Relaxed surfaces of La2GaAlN4 (I-4)

Miller indices refer to the conventional cell with roughly a = 5.6 Å, c = 7.5 Å. A slab's termination, or an adsorbate's site, needn't be the most stable one. Unless it was free, the lattice is the bulk crystal's, which may come from another functional.

A (101) slab (6 Al, 6 Ga, 12 La and 24 N atoms), relaxed in r2SCAN with the first 18 atoms held:
48
Lattice="5.6241 0 0 0 9.1658 0 0 0 28.9626" pbc="T T F"
N 1.823 0.688 12.261
N 4.635 5.271 12.261
La 2.812 3.693 12.853
La 0 8.276 12.853
N 4.248 1.877 13.751
N 1.436 6.46 13.751
Ga 2.812 0.538 13.963
Ga 0 5.121 13.963
N 0.989 3.509 14.529
N 3.801 8.092 14.529
Al 0 1.967 15.073
Al 2.812 6.55 15.073
N 1.376 0.663 15.313
N 4.188 5.246 15.313
La 2.812 3.396 16.184
La 0 7.979 16.184
N 4.635 1.82 16.702
N 1.823 6.403 16.702
N 4.656 8.81 7.862
La 5.214 1.77 8.104
La 2.967 7.426 8.434
N 4.067 5.538 9.352
N 1.181 0.935 9.47
Ga 5.619 8.521 9.597
Ga 2.992 4.071 9.792
N 3.793 2.385 10.084
N 0.993 7.05 10.213
Al 2.725 0.865 10.594
Al 5.605 5.494 10.551
N 1.396 4.216 10.79
N 4.039 8.661 10.752
La 0.047 2.301 11.625
La 2.803 6.855 11.757
La 5.612 4.834 17.28
La 2.871 0.206 17.439
N 1.278 3.064 18.297
N 4.269 7.483 18.277
Ga 5.541 1.651 18.439
Ga 2.795 6.166 18.499
N 3.815 4.546 18.858
N 1.007 0.073 19.015
Al 0.193 7.619 19.24
Al 2.782 3.143 19.443
N 3.912 1.6 19.553
N 1.168 6.154 19.696
La 0.129 4.247 20.602
La 2.405 0.74 20.974
N 1.869 2.875 21.107

A (102) slab (7 Al, 7 Ga, 14 La and 28 N atoms), relaxed in r2SCAN with the first 24 atoms held:
56
Lattice="5.6241 0 0 0 13.3754 0 0 0 25.2207" pbc="T T F"
N 4.188 10.273 10.863
N 4.635 6.581 11.036
Ga 2.812 1.551 11.07
La 2.812 4.895 11.07
La 2.812 8.239 11.07
Al 2.812 11.583 11.07
N 3.801 13.218 11.068
N 4.248 2.885 11.314
N 1.376 1.221 12.385
Al 0 2.53 12.592
N 0.989 4.165 12.59
Ga 0 5.874 12.592
La 0 9.218 12.592
N 1.823 10.904 12.558
La 0 12.562 12.592
N 1.436 7.207 12.836
N 4.188 5.544 13.906
La 2.812 0.166 14.114
N 4.635 1.851 14.079
La 2.812 3.51 14.114
Al 2.812 6.853 14.114
N 3.801 8.488 14.112
Ga 2.812 10.197 14.114
N 4.248 11.53 14.358
La 2.919 13.005 7.874
N 4.271 1.463 7.961
La 2.884 9.667 8.125
N 4.454 11.432 8.12
Ga 2.983 6.205 8.342
Al 3.146 2.767 8.414
N 3.662 4.481 8.393
N 4.044 7.733 8.426
N 1.374 6.117 9.315
La 0.096 4.074 9.433
N 1.771 2.245 9.478
Al 5.599 7.383 9.509
Ga 0.003 10.641 9.531
La 0.016 0.537 9.608
N 0.981 8.966 9.64
N 1.508 11.917 9.685
N 1.43 9.873 15.523
N 1.795 6.154 15.613
La 0.029 7.832 15.563
N 0.989 12.746 15.561
Ga 5.598 1.013 15.685
Al 5.614 11.139 15.66
La 0.094 4.318 15.751
N 1.422 2.314 15.913
N 3.959 0.704 16.771
Al 2.982 2.225 16.844
N 3.713 3.861 16.848
Ga 3.141 5.618 16.817
N 4.467 10.401 17.026
La 2.867 12.129 17.092
N 4.31 6.961 17.258
La 2.943 8.804 17.264
